Relaxed structures from a DFT study of a vacancy of N next to interstitial H in Si2N2O (Cmc21)

They can include metastable forms and reference structures, such as a clean host or a free molecule. Learned potentials proposed many of the starting structures, and made any amorphous part.

A periodic cell (HN63O32Si64, charge -2), relaxed in HSE06:
160
Lattice="-4.4433 -8.2584 -9.7141 4.4433 8.2584 -9.7141 13.33 2.7528 0" pbc="T T T"
N 1.983 -0.687 -17.77
N 6.398 2.074 -17.764
N 11.381 2.094 -17.803
O 13.359 3.894 -17.307
O 8.896 1.157 -17.23
Si 11.775 3.603 -17.065
Si 1.59 0.82 -17.012
Si 7.325 0.826 -17.009
Si 10.485 0.882 -16.968
N 11.37 3.49 -15.447
N 2.537 -2.073 -15.331
N 1.979 0.684 -15.346
N 6.928 0.687 -15.34
N 10.874 0.792 -15.305
N 2.495 3.427 -15.309
N 6.382 3.442 -15.333
O 0.056 -1.134 -15.022
O 8.872 4.368 -14.878
O 4.44 1.612 -14.813
O 8.921 -1.06 -14.731
Si 1.581 -0.826 -14.602
Si 7.329 -0.809 -14.568
Si 2.867 1.92 -14.552
Si 6.01 1.932 -14.578
Si 10.464 4.647 -14.576
Si 7.319 4.684 -14.581
Si 10.503 -0.68 -14.507
Si 11.867 2.093 -14.526
N 2.484 -3.448 -12.904
N 6.402 -3.43 -12.909
N 1.928 -0.682 -12.921
N 6.855 -0.672 -12.923
N 10.917 -0.492 -12.85
N 2.487 2.055 -12.882
N 6.355 2.082 -12.901
N 10.809 4.647 -12.922
N 6.923 4.834 -12.91
N 15.265 7.567 -12.897
O 4.407 -1.638 -12.403
O 4.424 3.911 -12.356
O 13.276 3.919 -12.419
O 8.938 6.584 -12.383
O 0.004 -4.377 -12.349
O 8.797 1.058 -12.345
Si 11.762 2.998 -12.316
Si 2.829 -1.923 -12.153
Si 5.98 -1.929 -12.164
Si 1.474 0.827 -12.151
Si 10.521 6.16 -12.177
Si 1.573 -4.697 -12.142
Si -1.596 -4.568 -12.12
Si 7.243 0.816 -12.136
Si 2.849 3.565 -12.133
Si 6.004 3.593 -12.142
Si 7.363 6.332 -12.148
Si 10.415 1.081 -12.026
H 12.566 1.708 -11.94
N -1.973 -4.797 -10.451
N 1.967 -4.836 -10.474
N 6.936 -4.818 -10.493
N 2.484 -2.068 -10.473
N 6.356 -2.064 -10.496
N 1.903 0.672 -10.462
N 6.865 0.667 -10.465
N 2.468 3.438 -10.461
N 6.397 3.435 -10.471
N 11.47 3.377 -10.454
N 10.876 6.134 -10.488
N 6.964 6.183 -10.477
N 11.355 8.913 -10.481
N 15.293 8.941 -10.486
N 10.733 0.683 -10.338
O 0 -6.624 -9.961
O 4.436 -3.904 -9.951
O 8.923 4.344 -9.952
O 4.462 7.127 -9.975
O 8.838 -1.196 -9.919
O 4.407 1.633 -9.935
O 13.336 7.148 -9.94
Si 10.541 4.596 -9.76
Si -1.573 -6.305 -9.718
Si 1.578 -6.341 -9.722
Si 2.863 -3.574 -9.719
Si 6.011 -3.572 -9.742
O 0.018 -1.28 -9.716
Si 1.559 -0.834 -9.679
Si 7.275 -0.832 -9.714
Si 10.406 -0.827 -9.671
Si 2.823 1.926 -9.706
Si 5.985 1.934 -9.708
Si 11.768 1.897 -9.688
Si 7.358 4.668 -9.722
Si 6.041 7.432 -9.727
Si 11.746 7.4 -9.734
Si 14.905 7.452 -9.698
Si 16.212 10.189 -9.74
N 6.427 -3.4 -8.099
N 10.859 4.807 -8.053
N 11.388 7.576 -8.055
N -1.932 -6.189 -8.042
N 2.475 -3.422 -8.047
N 6.907 -0.667 -8.042
N 10.788 -0.713 -7.99
N 2.015 -0.641 -8.024
N 2.476 2.114 -8.023
N 6.381 2.077 -8.039
N 11.38 2.054 -7.992
N 6.955 4.82 -8.049
N 15.296 7.623 -8.031
O -0.009 -4.362 -7.518
O 4.449 -1.641 -7.534
O 8.869 1.144 -7.482
O 4.448 3.912 -7.504
O 13.343 3.882 -7.5
O 8.914 6.638 -7.525
Si -1.583 -4.686 -7.269
Si 1.566 -4.676 -7.291
Si 2.877 -1.92 -7.279
Si 6.022 -1.935 -7.286
Si 1.588 0.848 -7.266
Si 7.294 0.827 -7.276
Si 10.45 0.822 -7.268
Si 2.864 3.625 -7.259
Si 6.022 3.589 -7.284
Si 11.765 3.562 -7.287
Si 7.342 6.326 -7.291
Si 10.491 6.31 -7.306
N 2.493 -2.055 -5.611
N 6.38 -2.074 -5.62
N 1.955 0.723 -5.588
N 6.902 0.67 -5.607
N 10.845 0.675 -5.595
N 6.415 3.43 -5.615
N 11.398 3.432 -5.604
N 2.484 3.515 -5.584
N 10.887 6.181 -5.631
O 0.02 -1.13 -5.051
O 8.881 -1.127 -5.125
O 4.419 1.666 -5.074
O 8.908 4.363 -5.091
Si 7.3 -0.849 -4.86
Si 10.451 -0.834 -4.855
Si 6.004 1.928 -4.854
Si 11.765 1.922 -4.854
Si 7.332 4.679 -4.857
Si 10.485 4.683 -4.869
Si 1.598 -0.798 -4.843
Si 2.844 2.004 -4.834
N 6.947 -0.749 -3.186
N 2.017 -0.646 -3.18
N 6.389 2.047 -3.183
N 11.364 2.068 -3.188
N 2.447 2.162 -3.169
O 8.868 1.12 -2.662
O 13.337 3.866 -2.678
Si 7.291 0.771 -2.439
Si 10.446 0.818 -2.435
Si 1.593 0.859 -2.428
Si 11.758 3.577 -2.444
N 1.964 0.694 -0.758

A periodic cell (HN63O32Si64, charge -2), relaxed in DD-r2SCAN (31.1% exact exchange):
160
Lattice="-4.4162 -8.2106 -9.6588 4.4162 8.2106 -9.6588 13.2486 2.7369 0" pbc="T T T"
N 1.965 -0.688 -17.668
N 6.351 2.057 -17.661
N 11.316 2.077 -17.7
O 13.277 3.87 -17.214
O 8.84 1.151 -17.135
Si 11.704 3.581 -16.97
Si 1.579 0.812 -16.916
Si 7.279 0.819 -16.912
Si 10.418 0.875 -16.872
N 11.306 3.47 -15.36
N 1.959 0.679 -15.257
N 6.888 0.682 -15.251
N 2.525 -2.063 -15.242
N 10.8 0.787 -15.218
N 2.483 3.406 -15.219
N 6.335 3.421 -15.244
O 0.055 -1.133 -14.942
O 8.816 4.336 -14.797
O 4.411 1.597 -14.73
O 8.865 -1.057 -14.648
Si 1.569 -0.825 -14.52
Si 7.283 -0.808 -14.484
Si 2.848 1.904 -14.469
Si 5.971 1.917 -14.494
Si 10.398 4.615 -14.493
Si 7.273 4.653 -14.498
Si 10.436 -0.679 -14.424
Si 11.794 2.076 -14.45
N 2.471 -3.433 -12.829
N 6.355 -3.415 -12.833
N 1.91 -0.683 -12.847
N 6.815 -0.674 -12.847
N 10.845 -0.492 -12.775
N 2.472 2.038 -12.807
N 6.311 2.065 -12.826
N 10.736 4.617 -12.848
N 6.884 4.802 -12.835
N 15.164 7.517 -12.821
O 0.002 -4.354 -12.281
O 4.377 -1.63 -12.335
O 8.742 1.047 -12.278
O 4.395 3.885 -12.288
O 13.19 3.89 -12.35
O 8.884 6.545 -12.315
Si 11.688 2.973 -12.249
Si 1.561 -4.672 -12.073
Si 2.809 -1.914 -12.084
Si 5.939 -1.92 -12.094
Si 1.461 0.819 -12.081
Si 7.197 0.808 -12.067
Si 2.83 3.542 -12.064
Si 5.965 3.57 -12.073
Si 10.456 6.121 -12.107
Si 7.319 6.293 -12.079
Si -1.587 -4.543 -12.05
Si 10.347 1.07 -11.955
H 12.493 1.686 -11.883
N -1.958 -4.769 -10.388
N 1.949 -4.809 -10.413
N 6.897 -4.792 -10.432
N 2.471 -2.058 -10.412
N 6.309 -2.053 -10.435
N 1.882 0.666 -10.4
N 6.826 0.662 -10.403
N 2.456 3.416 -10.399
N 6.351 3.414 -10.409
N 11.408 3.354 -10.388
N 6.927 6.146 -10.416
N 10.804 6.096 -10.426
N 11.288 8.86 -10.419
N 15.194 8.889 -10.425
N 10.66 0.679 -10.275
O -0.003 -6.59 -9.908
O 4.407 -3.886 -9.897
O 8.781 -1.195 -9.866
O 4.377 1.618 -9.882
O 8.869 4.311 -9.9
O 4.434 7.081 -9.922
O 13.253 7.102 -9.887
Si -1.564 -6.271 -9.663
Si 1.566 -6.308 -9.667
Si 2.844 -3.557 -9.663
Si 5.971 -3.555 -9.687
O 0.014 -1.283 -9.657
Si 7.228 -0.831 -9.659
Si 2.803 1.91 -9.65
Si 5.945 1.919 -9.652
Si 7.314 4.636 -9.667
Si 10.477 4.564 -9.705
Si 6.003 7.385 -9.672
Si 11.674 7.353 -9.679
Si 16.113 10.126 -9.685
Si 1.545 -0.835 -9.623
Si 10.339 -0.826 -9.615
Si 11.695 1.881 -9.627
Si 14.811 7.406 -9.643
N 6.381 -3.386 -8.052
N -1.916 -6.158 -7.994
N 2.462 -3.407 -7.999
N 6.868 -0.669 -7.995
N 1.997 -0.642 -7.976
N 2.464 2.097 -7.975
N 6.334 2.06 -7.991
N 6.917 4.786 -8.002
N 10.787 4.774 -8.005
N 11.323 7.527 -8.008
N 15.195 7.575 -7.984
N 10.714 -0.714 -7.942
N 11.312 2.036 -7.94
O -0.012 -4.337 -7.477
O 4.42 -1.634 -7.496
O 4.419 3.889 -7.464
O 13.259 3.856 -7.459
O 8.859 6.599 -7.485
O 8.812 1.136 -7.44
Si 7.297 6.287 -7.25
Si 10.425 6.271 -7.265
Si -1.575 -4.661 -7.226
Si 1.553 -4.651 -7.25
Si 2.859 -1.911 -7.238
Si 5.983 -1.927 -7.244
Si 1.576 0.841 -7.223
Si 7.247 0.82 -7.234
Si 10.382 0.814 -7.224
Si 11.692 3.539 -7.244
Si 2.845 3.602 -7.218
Si 5.983 3.566 -7.242
N 6.333 -2.064 -5.586
N 2.482 -2.044 -5.577
N 1.936 0.718 -5.554
N 6.861 0.664 -5.574
N 10.771 0.669 -5.559
N 6.369 3.409 -5.581
N 11.332 3.41 -5.569
N 10.814 6.144 -5.597
N 2.471 3.495 -5.55
O 8.824 -1.126 -5.1
O 8.852 4.333 -5.065
O 0.019 -1.129 -5.024
O 4.389 1.652 -5.048
Si 1.586 -0.797 -4.814
Si 7.253 -0.848 -4.833
Si 10.384 -0.834 -4.826
Si 5.965 1.913 -4.826
Si 11.693 1.907 -4.825
Si 2.825 1.99 -4.806
Si 7.286 4.648 -4.829
Si 10.418 4.652 -4.841
N 6.909 -0.75 -3.167
N 2 -0.647 -3.16
N 6.343 2.03 -3.164
N 11.297 2.051 -3.167
N 2.434 2.146 -3.149
O 13.253 3.841 -2.667
O 8.811 1.113 -2.649
Si 7.245 0.763 -2.425
Si 10.379 0.811 -2.421
Si 1.58 0.852 -2.414
Si 11.685 3.554 -2.43
N 1.945 0.689 -0.751

A periodic cell (HN63O32Si64, charge -2), relaxed in r2SCAN:
160
Lattice="-4.4423 -8.2515 -9.7119 4.4423 8.2515 -9.7119 13.327 2.7505 0" pbc="T T T"
N 1.968 -0.693 -17.761
N 6.381 2.064 -17.755
N 11.389 2.086 -17.793
O 13.354 3.906 -17.317
O 8.891 1.173 -17.239
Si 11.773 3.601 -17.061
Si 1.585 0.818 -17.008
Si 7.323 0.824 -17.004
Si 10.477 0.88 -16.964
N 11.38 3.49 -15.439
N 2.546 -2.071 -15.323
N 1.961 0.684 -15.337
N 6.936 0.687 -15.332
N 10.857 0.792 -15.298
N 2.505 3.425 -15.299
N 6.364 3.44 -15.324
O 0.052 -1.158 -15.026
O 8.868 4.34 -14.89
O 4.436 1.586 -14.822
O 8.918 -1.081 -14.738
Si 1.575 -0.832 -14.598
Si 7.328 -0.814 -14.563
Si 6.003 1.925 -14.573
Si 10.456 4.638 -14.572
Si 7.318 4.674 -14.577
Si 10.497 -0.685 -14.503
Si 2.866 1.912 -14.547
Si 11.864 2.085 -14.524
N 2.495 -3.451 -12.896
N 6.385 -3.434 -12.9
N 1.917 -0.687 -12.914
N 6.867 -0.679 -12.913
N 2.496 2.046 -12.874
N 6.337 2.073 -12.893
N 10.791 4.64 -12.916
N 6.933 4.823 -12.902
N 15.245 7.552 -12.887
N 10.902 -0.497 -12.842
O 0.003 -4.357 -12.358
O 4.405 -1.619 -12.411
O 8.795 1.083 -12.359
O 4.421 3.924 -12.364
O 13.269 3.929 -12.425
O 8.936 6.597 -12.389
Si 11.764 2.982 -12.318
Si 5.975 -1.927 -12.159
Si 10.515 6.154 -12.173
Si 1.569 -4.693 -12.138
Si -1.594 -4.565 -12.115
Si 2.83 -1.921 -12.149
Si 1.469 0.826 -12.147
Si 7.244 0.816 -12.133
Si 2.849 3.561 -12.129
Si 5.998 3.589 -12.139
Si 7.363 6.326 -12.144
Si 10.411 1.08 -12.021
H 12.584 1.702 -11.956
N 1.953 -4.832 -10.467
N 6.945 -4.813 -10.486
N 2.493 -2.066 -10.466
N 6.34 -2.061 -10.488
N 1.887 0.67 -10.454
N 6.878 0.668 -10.458
N 2.479 3.434 -10.453
N 6.381 3.433 -10.464
N 10.861 6.126 -10.481
N 6.974 6.178 -10.47
N 11.362 8.905 -10.473
N 15.276 8.934 -10.478
N -1.961 -4.79 -10.442
N 11.484 3.371 -10.441
N 10.716 0.685 -10.329
O -0.003 -6.641 -9.971
O 4.433 -3.922 -9.961
O 8.921 4.315 -9.963
O 4.46 7.099 -9.985
O 8.835 -1.217 -9.931
O 4.404 1.607 -9.945
O 13.332 7.119 -9.95
Si 10.538 4.584 -9.757
Si -1.572 -6.305 -9.714
Si 1.573 -6.342 -9.719
Si 2.862 -3.577 -9.715
Si 6.004 -3.574 -9.739
O 0.013 -1.309 -9.719
Si 1.551 -0.841 -9.675
Si 7.275 -0.836 -9.711
Si 10.399 -0.831 -9.667
Si 2.823 1.917 -9.702
Si 5.98 1.926 -9.705
Si 11.764 1.889 -9.675
Si 7.359 4.657 -9.719
Si 6.036 7.419 -9.723
Si 11.744 7.387 -9.731
Si 14.897 7.44 -9.694
Si 16.209 10.175 -9.736
N 6.41 -3.405 -8.092
N -1.92 -6.191 -8.035
N 2.485 -3.426 -8.04
N 6.918 -0.674 -8.037
N 10.77 -0.719 -7.982
N 1.999 -0.648 -8.016
N 11.387 2.043 -7.978
N 2.487 2.104 -8.016
N 6.364 2.069 -8.033
N 6.965 4.808 -8.043
N 10.841 4.794 -8.045
N 11.397 7.561 -8.049
N 15.277 7.61 -8.024
O -0.012 -4.341 -7.527
O 4.446 -1.622 -7.548
O 8.865 1.16 -7.49
O 4.445 3.925 -7.515
O 13.337 3.895 -7.508
O 8.911 6.649 -7.535
Si -1.582 -4.683 -7.265
Si 1.56 -4.673 -7.288
Si 2.877 -1.919 -7.277
Si 6.015 -1.933 -7.284
Si 1.583 0.847 -7.262
Si 7.293 0.826 -7.273
Si 10.442 0.819 -7.261
Si 2.864 3.621 -7.257
Si 6.017 3.586 -7.281
Si 11.762 3.559 -7.281
Si 7.341 6.32 -7.289
Si 10.484 6.303 -7.303
N 2.504 -2.053 -5.604
N 6.361 -2.07 -5.615
N 1.94 0.722 -5.582
N 6.91 0.67 -5.602
N 10.826 0.674 -5.585
N 6.399 3.428 -5.609
N 11.407 3.429 -5.595
N 2.494 3.512 -5.578
N 10.87 6.176 -5.624
O 0.018 -1.153 -5.061
O 8.876 -1.15 -5.137
O 4.415 1.642 -5.084
O 8.904 4.337 -5.102
Si 7.298 -0.854 -4.858
Si 10.443 -0.84 -4.85
Si 5.999 1.921 -4.851
Si 7.33 4.67 -4.855
Si 10.477 4.673 -4.865
Si 1.593 -0.803 -4.84
Si 11.763 1.914 -4.85
Si 2.844 1.996 -4.831
N 6.957 -0.755 -3.181
N 2.004 -0.653 -3.174
N 6.374 2.039 -3.178
N 11.372 2.059 -3.181
N 2.456 2.154 -3.163
O 8.863 1.136 -2.671
O 13.331 3.878 -2.689
Si 7.29 0.769 -2.437
Si 10.438 0.816 -2.432
Si 1.588 0.857 -2.426
Si 11.755 3.573 -2.441
N 1.949 0.694 -0.752
